Relaxed point defects in Ca3Sn2O7 (Cmc21)

Each is one defect in a periodic cell, named by the atoms that it adds and removes. Nearby atoms may have rearranged, and its site needn't be the most stable one. Unless it was free, the lattice is the bulk crystal's, which may come from another functional.

One O vacancy (Ca24O55Sn16), relaxed in HSE06:
95
Lattice="0 0 -11.4311 -9.815 -2.7811 5.7156 0 11.1243 -5.7156" pbc="T T T"
Ca -0.004 9.774 -14.311
Sn -1.979 6.961 -13.992
O -0.001 7.51 -13.776
Ca -3.729 9.839 -13.673
O -1.549 5.271 -12.853
O -2.37 8.043 -12.284
Ca 0 1.313 -11.473
Ca -0.004 6.892 -11.452
O -3.93 4.667 -11.338
O -5.887 7.464 -11.331
Sn -1.969 4.173 -11.143
Sn -7.845 6.94 -11.141
Sn -1.973 9.716 -11.122
O -0.001 3.607 -10.927
O -0.003 9.148 -10.874
Ca -6.055 4.11 -10.813
Ca -3.766 6.902 -10.81
O -1.539 0.28 -10.019
O -1.538 5.865 -9.987
O -8.285 8.62 -10.016
O -2.308 3.114 -9.418
O -7.448 5.853 -9.428
O -2.411 8.635 -9.426
Ca -0.001 4.377 -8.642
Ca -0.001 9.813 -8.568
O -5.88 3.66 -8.496
O -3.947 6.463 -8.484
O -3.831 0.966 -8.437
O -5.986 9.312 -8.436
Sn -1.825 1.423 -8.274
Sn -7.836 4.178 -8.274
Sn -1.988 6.976 -8.272
O -0.003 7.523 -8.058
Ca -6.016 1.437 -7.953
Ca -3.752 4.222 -7.961
Ca -6.09 7.055 -7.963
Ca -3.801 9.796 -7.951
O -1.515 -0.311 -7.109
O -8.266 2.489 -7.139
O -1.545 5.289 -7.133
O -8.31 8.032 -7.109
O -7.444 -0.294 -6.56
O -7.445 5.261 -6.569
O -2.399 8.06 -6.575
O -2.256 2.49 -6.539
Ca -0.003 6.878 -5.73
O -3.933 -0.894 -5.624
Ca 0.001 1.316 -5.623
O -5.881 1.887 -5.634
O -3.924 4.651 -5.64
O -5.894 7.453 -5.637
Sn -7.845 1.395 -5.43
Sn -1.962 4.178 -5.405
Sn -7.85 6.932 -5.409
Sn -1.978 9.721 -5.427
O 0.001 3.621 -5.18
O -0.003 9.152 -5.224
Ca -6.076 -1.434 -5.056
Ca -3.74 1.338 -5.121
Ca -6.05 4.116 -5.094
Ca -3.772 6.895 -5.1
O -1.545 0.281 -4.259
O -8.288 3.083 -4.275
O -1.551 5.866 -4.279
O -8.26 8.626 -4.257
O -7.511 0.333 -3.704
O -2.374 3.074 -3.705
O -7.411 5.85 -3.714
O -2.371 8.638 -3.712
O -3.94 0.891 -2.791
O -5.891 3.65 -2.774
O -3.933 6.443 -2.779
O -5.866 9.271 -2.783
Sn -7.996 -1.359 -2.56
Sn -1.986 1.397 -2.555
Sn -7.836 4.191 -2.558
O -0.001 1.952 -2.36
Ca -6.069 1.419 -2.236
Ca -3.772 4.216 -2.236
Ca -6.045 7.038 -2.238
O -1.556 -0.291 -1.425
O -8.275 2.507 -1.412
O -8.258 8.055 -1.427
O -2.377 2.487 -0.85
O -7.419 5.28 -0.864
O -7.56 -0.288 -0.824
O -3.94 -0.883 0.092
O -5.883 1.865 0.09
Sn -7.851 1.4 0.314
Ca -6.078 -1.44 0.592
Ca -3.736 1.34 0.661
O -8.267 3.089 1.436
O -7.443 0.305 2.017
Ca -9.814 1.459 2.86
Sn -7.83 -1.373 3.162

Ni in place of one Sn atom (Ca24NiO56Sn15, charge -2, atomic moments summing to 2 μB), relaxed in r2SCAN:
96
Lattice="0 0 11.4413 9.8307 2.7808 5.7206 0 11.123 5.7206" pbc="T T T"
Ca 0.114 4.1 2.872
Ni 1.966 1.412 3.174
O 1.526 5.29 4.327
O 2.271 2.516 4.897
Ca 0.153 1.305 5.57
O 5.899 1.874 5.787
O 3.939 4.641 5.836
Sn 1.957 4.156 6.03
Sn 1.995 9.726 6.016
Ca 3.731 1.317 6.202
O 0.012 9.14 6.24
Ca 6.07 4.106 6.33
Ca 3.765 6.883 6.343
O 8.281 3.068 7.137
O 1.526 5.858 7.159
O 1.606 11.352 7.177
O 7.361 5.838 7.681
O 2.434 8.607 7.71
O 2.308 3.102 7.77
Ca 0.09 9.967 8.557
O 5.881 3.629 8.652
O 3.932 6.411 8.659
O 5.876 9.28 8.687
O 3.988 12.187 8.789
Sn 1.981 1.392 8.878
Sn 7.829 4.182 8.877
Sn 1.973 6.966 8.876
Sn 7.875 9.724 8.868
O 9.764 4.676 9.044
O 0 7.576 9.075
O 0.006 1.965 9.153
Ca 3.769 4.193 9.203
Ca 6.035 7.032 9.203
Ca 3.696 9.991 9.153
Ca 6.105 12.559 9.194
O 8.258 2.466 10.011
O 1.525 5.264 10.013
O 8.298 8.022 9.988
O 1.576 10.814 10.074
O 2.381 2.47 10.599
O 7.347 5.303 10.55
O 2.352 7.995 10.607
O 7.496 10.814 10.583
Ca 0 6.871 11.401
Ca 9.825 9.652 11.409
Ca 0.09 1.331 11.521
O 3.947 4.681 11.496
O 5.887 7.47 11.538
O 3.951 10.188 11.524
O 5.879 1.881 11.571
Sn 1.974 4.174 11.74
Sn 7.847 6.936 11.726
Sn 1.974 9.698 11.73
Sn 7.871 12.499 11.74
O 9.798 6.37 11.951
Ca 6.062 4.118 12.079
Ca 3.77 6.902 12.076
Ca 6.066 9.702 12.055
Ca 3.687 1.38 12.257
O 8.327 3.095 12.863
O 1.531 5.879 12.859
O 8.29 8.637 12.869
O 1.551 11.391 12.9
O 2.303 3.105 13.42
O 7.448 5.853 13.439
O 2.418 8.608 13.439
O 7.386 11.388 13.412
Ca 9.829 7.009 14.277
Ca 0.01 9.813 14.273
O 3.94 12.027 14.316
O 5.919 3.675 14.389
O 3.932 6.354 14.388
O 5.888 9.215 14.388
Sn 7.883 4.179 14.601
Sn 1.987 6.93 14.596
Sn 7.862 9.751 14.587
O 0.018 7.534 14.814
Ca 3.735 4.004 14.946
Ca 6.041 6.964 14.926
Ca 3.768 9.802 14.92
Ca 6.043 12.536 14.951
O 8.301 2.478 15.735
O 8.295 8.064 15.732
O 1.562 10.812 15.721
O 7.405 5.303 16.274
O 2.421 8.059 16.285
O 7.433 10.845 16.288
O 5.871 7.485 17.234
O 3.957 10.268 17.248
Sn 7.837 6.958 17.458
Sn 7.865 12.521 17.458
O 9.8 6.401 17.663
O 9.828 11.912 17.699
Ca 6.061 9.721 17.795
O 8.251 8.664 18.57
O 7.48 11.41 19.158

Ni in place of one Sn atom (Ca24NiO56Sn15, atomic moments summing to 1.9 μB), loosely relaxed in r2SCAN:
96
Lattice="0 0 11.4413 9.8307 2.7808 5.7206 0 11.123 5.7206" pbc="T T T"
Ca 0.06 4.178 2.851
O 3.738 1.066 3.085
Ni 1.937 1.403 3.187
O 0.127 1.864 3.291
O 1.532 5.283 4.307
O 2.273 2.455 4.817
Ca 0.093 1.298 5.635
O 5.888 1.877 5.791
O 3.922 4.602 5.796
Sn 1.945 4.15 6.001
Sn 1.992 9.734 6.033
O 0.016 9.177 6.246
Ca 3.729 1.348 6.284
Ca 6.059 4.108 6.326
Ca 3.747 6.862 6.328
O 8.3 3.076 7.148
O 1.537 5.844 7.149
O 1.609 11.416 7.247
O 2.356 3.055 7.701
O 7.495 5.84 7.733
O 2.396 8.604 7.706
Ca 0.068 9.873 8.565
O 5.899 3.653 8.662
O 3.941 6.42 8.652
O 5.86 9.318 8.691
Sn 1.965 1.392 8.876
Sn 7.863 4.153 8.862
Sn 1.974 6.946 8.873
Sn 7.868 9.745 8.878
O 0.002 7.541 9.084
Ca 3.764 4.192 9.194
Ca 6.059 7.042 9.164
Ca 3.672 9.861 9.172
Ca 6.063 12.548 9.221
O 8.315 2.495 10.016
O 1.538 5.262 10.013
O 8.295 8.044 10
O 1.561 10.833 10.044
O 7.524 5.259 10.549
O 2.365 2.488 10.578
O 2.391 8.048 10.568
O 7.483 10.825 10.594
Ca 9.823 9.67 11.423
Ca 0.066 1.328 11.48
O 3.942 4.652 11.523
O 5.898 7.426 11.497
O 3.944 10.241 11.495
O 5.882 1.886 11.561
Sn 1.967 4.171 11.736
Sn 7.862 6.94 11.725
Sn 1.979 9.715 11.741
Sn 7.863 12.504 11.745
O 9.817 6.364 11.951
O 0.004 9.144 11.966
Ca 6.084 4.133 12.052
Ca 3.773 6.893 12.06
Ca 6.058 9.683 12.05
Ca 3.68 1.406 12.154
O 8.317 3.087 12.869
O 1.531 5.862 12.873
O 8.285 8.63 12.875
O 1.54 11.391 12.902
O 2.325 3.068 13.43
O 7.434 5.844 13.428
O 2.423 8.619 13.429
O 7.419 11.406 13.428
Ca 9.818 7.019 14.282
O 5.892 3.636 14.372
O 3.934 6.4 14.388
O 5.888 9.228 14.395
O 3.929 12.02 14.358
Sn 7.861 4.173 14.595
Sn 1.984 6.955 14.596
Sn 7.858 9.748 14.592
O 9.824 4.746 14.848
O 0.015 7.541 14.818
Ca 3.73 4.119 14.908
Ca 6.049 6.979 14.932
Ca 3.768 9.792 14.937
Ca 6.039 12.534 14.948
O 8.265 2.474 15.734
O 8.281 8.06 15.744
O 1.539 10.844 15.772
O 7.415 5.286 16.283
O 2.418 8.079 16.287
O 7.446 10.851 16.296
Ca 9.817 9.654 17.134
O 5.88 7.435 17.286
O 3.946 10.283 17.291
Sn 7.855 6.946 17.457
Sn 7.864 12.52 17.466
O 9.817 6.393 17.664
Ca 6.066 9.696 17.783
O 8.255 8.65 18.595
O 7.462 11.43 19.175
Ca 9.828 12.6 20.009

Ni in place of one Sn atom (Ca24NiO56Sn15, charge +2), loosely relaxed in r2SCAN:
96
Lattice="0 0 11.4413 9.8307 2.7808 5.7206 0 11.123 5.7206" pbc="T T T"
Ni 1.826 1.315 3.009
O 3.743 1.165 3.298
O 0.115 1.918 3.378
O 3.057 2.029 4.264
O 1.565 5.182 4.27
O 3.891 4.608 5.708
O 5.905 1.897 5.798
Sn 1.967 9.723 6.034
Sn 1.952 4.309 6.095
O 0.078 3.549 6.198
Ca 6.035 4.131 6.326
O 0.005 9.195 6.263
Ca 3.84 1.327 6.432
Ca 3.76 6.926 6.355
O 8.286 3.087 7.162
O 1.499 5.932 7.168
O 1.523 11.456 7.195
O 2.466 3.021 7.599
O 2.387 8.629 7.724
O 7.487 5.855 7.753
Ca 9.811 6.98 8.566
O 5.883 3.681 8.683
O 3.914 6.419 8.674
O 5.851 9.315 8.714
Sn 1.952 1.393 8.856
Sn 7.856 4.159 8.863
Sn 1.959 6.978 8.905
Sn 7.851 9.74 8.893
O 0.003 1.976 9.094
Ca 3.757 4.188 9.244
Ca 6.045 7.031 9.177
Ca 3.691 9.798 9.226
Ca 6.169 12.618 9.223
O 1.554 10.917 9.91
O 8.262 2.489 10.025
O 1.538 5.279 10.024
O 8.282 8.049 10.028
O 2.369 2.546 10.506
O 7.592 5.23 10.591
O 2.414 8.118 10.558
O 7.499 10.827 10.615
Ca 9.771 4.024 11.38
Ca 9.751 9.728 11.438
O 5.901 7.371 11.513
O 3.938 10.249 11.526
O 5.858 1.875 11.586
Sn 1.909 4.153 11.733
O 3.897 4.582 11.662
Sn 7.889 6.931 11.727
Sn 1.976 9.755 11.745
Sn 7.859 12.514 11.767
O 0.006 9.207 11.908
Ca 3.671 1.429 12.016
Ca 6.087 4.131 12.049
Ca 6.065 9.644 12.048
Ca 3.754 6.887 12.056
O 1.546 11.453 12.839
O 8.272 3.062 12.896
O 1.519 5.82 12.906
O 8.295 8.608 12.892
O 2.268 2.892 13.411
O 7.512 5.872 13.448
O 2.339 8.653 13.446
O 7.437 11.414 13.449
Ca 9.746 7.036 14.326
Ca 9.827 12.605 14.309
O 5.891 3.695 14.373
O 3.923 6.494 14.373
O 5.886 9.231 14.386
O 3.921 12.001 14.438
Sn 7.863 4.191 14.6
Sn 1.96 6.961 14.604
Sn 7.844 9.75 14.606
Ca 3.73 4.233 14.761
O 0.003 7.513 14.831
O 9.819 10.314 14.841
Ca 6.055 6.989 14.922
Ca 3.766 9.756 14.951
Ca 6.053 12.548 14.962
O 8.266 2.483 15.738
O 8.26 8.073 15.77
O 1.524 10.857 15.779
O 7.44 5.28 16.303
O 2.387 8.062 16.305
O 7.433 10.842 16.316
Ca 9.812 4.101 17.147
Ca 9.786 9.675 17.173
O 5.866 7.438 17.283
O 3.913 10.287 17.344
Sn 7.831 6.95 17.47
Sn 7.838 12.507 17.471
O 9.793 6.38 17.658
Ca 6.051 9.696 17.799
O 8.24 8.641 18.617
O 7.487 11.422 19.186
Ca 9.827 12.573 20.007

Ni in place of one Sn atom (Ca24NiO56Sn15, charge +4), loosely relaxed in r2SCAN:
96
Lattice="0 0 11.4413 9.8307 2.7808 5.7206 0 11.123 5.7206" pbc="T T T"
Ni 1.814 1.313 3.002
O 3.742 1.139 3.236
O 0.14 1.921 3.386
O 3.103 2.005 4.218
O 1.569 5.184 4.272
O 3.883 4.586 5.702
O 5.917 1.899 5.822
Sn 1.962 9.716 6.026
Sn 1.942 4.307 6.093
O 0.068 3.556 6.199
Ca 6.027 4.142 6.318
Ca 3.752 6.913 6.347
O 0.009 9.189 6.265
Ca 3.832 1.34 6.428
O 8.325 3.077 7.189
O 1.5 5.931 7.171
O 1.512 11.459 7.213
O 2.461 3.017 7.593
O 2.375 8.627 7.717
O 7.503 5.85 7.76
Ca 9.803 7.001 8.57
O 5.887 3.68 8.671
O 3.915 6.427 8.678
O 5.856 9.325 8.711
Sn 1.952 1.393 8.854
Sn 7.854 4.155 8.873
Sn 1.959 6.974 8.904
Sn 7.853 9.744 8.893
O 0.002 1.975 9.081
Ca 3.756 4.188 9.239
Ca 6.051 7.039 9.171
Ca 3.695 9.786 9.21
Ca 6.166 12.609 9.231
O 1.558 10.942 9.911
O 8.273 2.496 10.036
O 1.546 5.282 10.03
O 8.278 8.061 10.037
O 2.357 2.547 10.503
O 7.604 5.225 10.594
O 2.403 8.128 10.552
O 7.496 10.842 10.605
Ca 9.765 4.029 11.401
Ca 9.747 9.715 11.441
O 5.899 7.361 11.515
O 3.933 10.256 11.511
O 5.858 1.874 11.578
Sn 1.9 4.155 11.729
O 3.893 4.546 11.686
Sn 7.887 6.934 11.725
Sn 1.974 9.758 11.742
Sn 7.871 12.518 11.768
O 0.007 9.217 11.908
Ca 3.673 1.439 12.017
Ca 3.745 6.875 12.04
Ca 6.07 9.641 12.038
Ca 6.094 4.138 12.057
O 1.549 11.445 12.846
O 8.261 3.058 12.906
O 1.521 5.812 12.913
O 8.284 8.606 12.9
O 2.234 2.882 13.409
O 7.504 5.863 13.442
O 2.351 8.641 13.43
O 7.459 11.413 13.45
Ca 9.748 7.043 14.329
Ca 9.826 12.593 14.321
O 5.891 3.699 14.39
O 3.923 6.499 14.367
O 5.885 9.247 14.385
O 3.919 12.005 14.439
Sn 7.863 4.191 14.606
Sn 1.958 6.957 14.609
Sn 7.849 9.745 14.609
Ca 3.714 4.235 14.751
O 0.004 7.518 14.829
O 9.819 10.307 14.846
Ca 6.058 6.995 14.92
Ca 3.757 9.757 14.952
Ca 6.055 12.543 14.956
O 8.268 2.495 15.753
O 8.255 8.075 15.78
O 1.522 10.864 15.788
O 7.451 5.281 16.307
O 2.402 8.073 16.293
O 7.433 10.846 16.312
Ca 9.809 4.106 17.134
Ca 9.791 9.674 17.182
O 5.865 7.427 17.294
O 3.903 10.296 17.362
Sn 7.829 6.953 17.477
Sn 7.836 12.511 17.466
O 9.789 6.384 17.657
Ca 6.05 9.695 17.797
O 8.242 8.636 18.627
O 7.49 11.425 19.179
Ca 9.819 12.585 20.015

Ni in place of one Sn atom (Ca24NiO56Sn15, charge -1, atomic moments summing to 1 μB), relaxed in r2SCAN:
96
Lattice="0 0 11.4413 9.8307 2.7808 5.7206 0 11.123 5.7206" pbc="T T T"
Ca 0.094 4.131 2.861
O 3.807 1.087 3.091
Ni 1.945 1.422 3.177
O 0.057 1.871 3.31
O 1.528 5.29 4.318
O 2.27 2.484 4.847
Ca 0.126 1.296 5.602
O 5.89 1.876 5.784
O 3.931 4.617 5.814
Sn 1.952 4.149 6.01
Sn 1.995 9.735 6.031
Ca 3.725 1.33 6.241
O 0.015 9.164 6.246
Ca 6.068 4.109 6.335
Ca 3.754 6.87 6.333
O 8.297 3.069 7.14
O 1.533 5.848 7.154
O 1.614 11.392 7.226
O 2.332 3.078 7.734
O 7.443 5.833 7.705
O 2.419 8.604 7.71
Ca 0.085 9.919 8.568
O 5.904 3.646 8.661
O 3.94 6.413 8.656
O 5.864 9.306 8.691
Sn 1.973 1.393 8.877
Sn 7.872 4.163 8.867
Sn 1.975 6.953 8.874
Sn 7.871 9.738 8.873
O 0.001 7.558 9.078
Ca 3.773 4.189 9.198
Ca 6.054 7.031 9.181
Ca 3.673 9.927 9.167
Ca 6.05 12.55 9.204
O 8.283 2.475 10.012
O 1.533 5.262 10.014
O 8.295 8.034 9.992
O 1.579 10.834 10.057
O 7.452 5.285 10.538
O 2.372 2.479 10.59
O 2.366 8.021 10.587
O 7.486 10.817 10.59
Ca 9.827 9.664 11.418
Ca 0.083 1.33 11.5
O 3.946 4.661 11.515
O 5.895 7.441 11.516
O 3.949 10.207 11.516
O 5.877 1.881 11.571
Sn 1.97 4.172 11.739
Sn 7.859 6.938 11.725
Sn 1.975 9.708 11.735
Sn 7.865 12.5 11.738
O 9.81 6.365 11.949
Ca 6.081 4.127 12.055
Ca 3.77 6.898 12.066
Ca 6.062 9.687 12.056
Ca 3.681 1.399 12.202
O 8.322 3.093 12.862
O 1.533 5.868 12.869
O 8.288 8.633 12.871
O 1.546 11.39 12.905
O 2.297 3.082 13.433
O 7.44 5.844 13.431
O 2.417 8.615 13.436
O 7.4 11.397 13.417
Ca 9.828 7.011 14.278
Ca 0.004 9.817 14.281
O 3.935 12.027 14.341
O 5.903 3.649 14.372
O 3.932 6.378 14.388
O 5.889 9.22 14.395
Sn 7.869 4.172 14.597
Sn 1.984 6.946 14.597
Sn 7.861 9.751 14.589
O 0.015 7.541 14.817
Ca 3.73 4.064 14.922
O 9.829 4.742 14.86
Ca 6.045 6.97 14.929
Ca 3.767 9.798 14.928
Ca 6.045 12.54 14.949
O 8.275 2.47 15.729
O 8.288 8.062 15.735
O 1.548 10.833 15.754
O 7.408 5.294 16.276
O 2.419 8.073 16.288
O 7.439 10.849 16.292
Ca 9.829 9.655 17.128
O 5.877 7.456 17.264
O 3.951 10.282 17.272
Sn 7.849 6.952 17.455
Sn 7.862 12.52 17.464
O 9.81 6.399 17.658
O 9.828 11.921 17.692
Ca 6.063 9.706 17.787
O 8.248 8.661 18.579
O 7.46 11.425 19.17

Ni in place of one Sn atom (Ca24NiO56Sn15, charge +1, atomic moments summing to 0.9 μB), loosely relaxed in r2SCAN:
96
Lattice="0 0 11.4413 9.8307 2.7808 5.7206 0 11.123 5.7206" pbc="T T T"
Ca 0.031 4.179 2.85
Ni 1.929 1.393 3.145
O 0.1 1.869 3.293
O 1.528 5.27 4.306
O 2.276 2.435 4.734
Ca 0.056 1.27 5.631
O 5.898 1.865 5.786
O 3.919 4.564 5.756
Sn 1.946 4.158 5.999
Sn 2.007 9.714 6.03
O 0.002 3.563 6.22
Ca 3.743 1.359 6.289
Ca 6.063 4.101 6.32
Ca 3.756 6.839 6.323
O 0.034 9.195 6.266
O 8.303 3.071 7.158
O 1.547 5.838 7.153
O 1.624 11.44 7.279
O 2.384 3.027 7.667
O 7.485 5.833 7.734
O 2.412 8.599 7.705
Ca 0.06 9.861 8.583
O 5.886 3.645 8.662
O 3.944 6.407 8.667
O 5.877 9.326 8.688
O 3.761 12.176 8.803
Sn 1.97 1.379 8.868
Sn 7.845 4.146 8.868
Sn 1.982 6.941 8.875
Sn 7.885 9.738 8.877
O 0.007 1.958 9.116
O 0.014 7.526 9.083
Ca 3.756 4.175 9.211
Ca 6.064 7.041 9.167
Ca 3.696 9.847 9.176
Ca 6.088 12.54 9.208
O 8.301 2.486 10.013
O 1.553 5.257 10.028
O 8.293 8.04 10.006
O 1.599 10.942 9.969
O 2.399 8.08 10.549
O 2.374 2.486 10.567
O 7.527 5.252 10.556
O 7.513 10.815 10.599
Ca 9.824 9.675 11.429
Ca 0.048 1.299 11.461
O 5.893 7.41 11.506
O 3.953 10.258 11.492
O 5.892 1.87 11.559
O 3.92 4.579 11.604
Sn 1.941 4.138 11.744
Sn 7.863 6.934 11.726
Sn 2.003 9.728 11.734
Sn 7.872 12.498 11.747
O 0.032 9.175 11.908
Ca 3.762 6.865 12.048
Ca 6.067 9.672 12.048
Ca 3.712 1.421 12.137
Ca 6.094 4.117 12.059
O 8.314 3.075 12.874
O 1.532 5.815 12.89
O 8.295 8.616 12.877
O 1.537 11.384 12.889
O 7.455 5.836 13.43
O 2.434 8.606 13.411
O 7.439 11.398 13.43
O 2.283 2.951 13.486
Ca 9.816 7.018 14.283
Ca 0 9.814 14.275
O 5.902 3.633 14.376
O 3.939 6.403 14.382
O 5.899 9.227 14.394
O 3.929 12.003 14.361
Sn 7.868 4.165 14.598
Sn 1.992 6.945 14.594
Sn 7.87 9.738 14.593
O 0.031 7.535 14.81
Ca 3.739 4.125 14.861
Ca 6.058 6.971 14.925
Ca 3.778 9.774 14.94
Ca 6.044 12.522 14.942
O 8.287 2.472 15.743
O 8.292 8.053 15.75
O 1.54 10.845 15.79
O 7.43 5.275 16.285
O 2.434 8.069 16.283
O 7.467 10.838 16.298
Ca 9.822 9.656 17.143
O 5.881 7.428 17.283
O 3.947 10.292 17.308
Sn 7.855 6.934 17.457
Sn 7.87 12.514 17.456
O 9.818 6.358 17.667
Ca 6.077 9.688 17.776
O 8.263 8.633 18.597
O 7.507 11.426 19.172

Ni in place of one Sn atom (Ca24NiO56Sn15, charge +3, atomic moments summing to 0.9 μB), loosely relaxed in r2SCAN:
96
Lattice="0 0 11.4413 9.8307 2.7808 5.7206 0 11.123 5.7206" pbc="T T T"
Ni 1.814 1.313 3
O 3.734 1.082 3.179
O 0.158 1.929 3.39
O 3.17 1.963 4.178
O 1.562 5.188 4.273
O 3.88 4.571 5.696
O 5.922 1.906 5.828
Sn 1.97 9.704 6.024
Sn 1.938 4.307 6.096
O 0.067 3.545 6.195
Ca 6.024 4.146 6.316
Ca 3.756 6.903 6.35
O 0.015 9.198 6.275
Ca 3.838 1.343 6.441
O 8.346 3.09 7.194
O 1.501 5.936 7.165
O 1.507 11.469 7.219
O 2.456 3.022 7.601
O 2.373 8.635 7.729
O 7.509 5.851 7.767
Ca 9.805 7.016 8.56
O 5.875 3.673 8.664
O 3.917 6.426 8.674
O 5.859 9.317 8.714
Sn 1.949 1.396 8.857
Sn 7.831 4.156 8.878
Sn 1.959 6.973 8.906
Sn 7.854 9.744 8.897
Ca 3.748 4.19 9.243
Ca 6.051 7.039 9.173
Ca 3.706 9.762 9.229
Ca 6.169 12.606 9.239
O 1.546 10.938 9.915
O 8.272 2.501 10.03
O 1.542 5.277 10.024
O 8.283 8.057 10.037
O 2.35 2.544 10.509
O 7.602 5.225 10.595
O 2.407 8.121 10.561
O 7.499 10.837 10.617
Ca 9.758 4.015 11.41
Ca 9.746 9.721 11.441
O 5.897 7.367 11.509
O 3.937 10.267 11.516
O 5.867 1.891 11.566
Sn 1.901 4.157 11.73
O 3.893 4.563 11.675
Sn 7.884 6.937 11.731
Sn 1.982 9.756 11.75
Sn 7.876 12.515 11.772
O 0.008 9.219 11.901
Ca 3.698 1.461 12.003
Ca 6.064 9.643 12.044
Ca 6.087 4.139 12.062
Ca 3.75 6.88 12.053
O 1.553 11.453 12.841
O 8.265 3.056 12.906
O 1.519 5.818 12.91
O 8.287 8.609 12.899
O 2.262 2.892 13.413
O 7.498 5.866 13.446
O 2.343 8.656 13.446
O 7.468 11.424 13.462
Ca 9.745 7.036 14.331
Ca 9.825 12.569 14.335
O 5.884 3.682 14.385
O 3.925 6.504 14.373
O 5.885 9.249 14.387
O 3.917 12.005 14.443
Sn 7.853 4.19 14.602
Sn 1.962 6.963 14.604
Sn 7.848 9.746 14.615
Ca 3.724 4.252 14.752
O 9.827 4.752 14.797
O 0.006 7.521 14.835
Ca 6.056 7 14.923
Ca 3.763 9.76 14.948
O 9.821 10.298 14.85
Ca 6.052 12.538 14.958
O 8.268 2.491 15.753
O 8.251 8.067 15.773
O 1.519 10.863 15.793
O 7.454 5.275 16.312
O 2.407 8.064 16.3
O 7.434 10.845 16.319
Ca 9.807 4.122 17.109
Ca 9.788 9.679 17.179
O 5.866 7.424 17.299
O 3.901 10.312 17.375
Sn 7.834 6.953 17.475
Sn 7.835 12.506 17.472
O 9.791 6.381 17.661
Ca 6.052 9.693 17.803
O 8.244 8.639 18.625
O 7.487 11.426 19.188
Ca 9.822 12.58 20.008

Na in place of one Ca atom (Ca23NaO56Sn16, charge +1), loosely relaxed in r2SCAN:
96
Lattice="0 0 11.4413 9.8307 2.7808 5.7206 0 11.123 5.7206" pbc="T T T"
Sn 1.972 1.399 3.151
O 0.025 1.995 3.393
O 1.56 5.295 4.348
O 2.397 2.513 4.856
Ca 0.001 6.872 5.736
O 5.866 1.833 5.851
O 3.95 4.644 5.917
Sn 1.946 9.759 6.01
Sn 1.962 4.161 6.053
Ca 6.107 4.052 6.312
Ca 3.741 1.346 6.365
Ca 3.714 6.921 6.367
O 8.234 3.028 7.206
O 1.56 5.847 7.209
O 1.553 11.414 7.18
O 7.639 5.914 7.688
O 2.373 8.646 7.703
O 2.306 3.072 7.778
O 5.912 9.211 8.646
Ca 0.006 9.834 8.552
O 5.912 3.781 8.65
Ca 0.092 4.194 8.674
O 3.966 6.536 8.674
Ca 9.808 7.054 8.681
O 3.941 12.027 8.654
Sn 1.873 1.332 8.838
Sn 7.901 4.188 8.867
Sn 1.978 7.007 8.889
Sn 7.861 9.731 8.889
Ca 3.778 4.311 9.078
O 0 7.542 9.106
Ca 6.098 6.979 9.236
Ca 3.772 9.778 9.202
Ca 6.069 12.544 9.217
O 8.273 2.499 10.029
O 1.545 10.843 10.024
O 1.638 5.35 10.083
O 8.303 8.075 10.061
O 2.101 2.494 10.62
O 7.475 5.305 10.556
O 2.393 8.091 10.577
O 7.454 10.832 10.58
O 0.774 3.071 11.124
O 4.056 4.738 11.437
O 5.867 1.848 11.511
Ca 9.804 4.103 11.457
O 5.928 7.507 11.531
O 3.945 10.227 11.555
Sn 1.966 9.731 11.734
Sn 7.871 6.954 11.78
Sn 7.856 12.496 11.752
Sn 2.165 4.382 11.85
O 9.829 6.387 11.965
O 9.822 11.934 11.954
Ca 3.725 1.355 12.075
Ca 6.125 4.104 12.065
Ca 3.841 7.055 12.05
Ca 6.08 9.739 12.084
O 1.569 11.418 12.832
O 8.233 3.05 12.878
O 1.38 5.839 12.946
O 8.311 8.619 12.934
O 2.434 3.128 13.43
O 7.38 5.812 13.414
O 2.418 8.6 13.416
O 7.436 11.388 13.451
O 3.897 6.38 14.318
O 5.871 3.668 14.426
O 5.894 9.222 14.411
O 3.882 12.134 14.515
Sn 7.829 4.17 14.626
O 9.773 4.674 14.617
Sn 1.973 6.98 14.622
Sn 7.864 9.732 14.614
Ca 6.002 6.979 14.857
Ca 3.754 9.817 14.933
Ca 6.066 12.626 14.892
Ca 3.781 4.18 15.026
O 8.196 2.461 15.735
O 1.54 10.761 15.668
O 8.369 8.032 15.813
O 7.374 5.365 16.283
O 2.401 8.076 16.296
O 7.488 10.798 16.331
Na 9.75 3.825 17.145
Ca 9.785 9.718 17.137
O 5.777 7.567 17.2
O 3.902 10.285 17.237
Sn 7.664 7.015 17.441
Sn 7.849 12.501 17.454
O 9.828 11.96 17.694
Ca 5.989 9.803 17.803
O 8.353 8.552 18.607
O 7.459 11.383 19.155
Ca 9.747 12.571 20.018
O 9.829 10.301 20.543
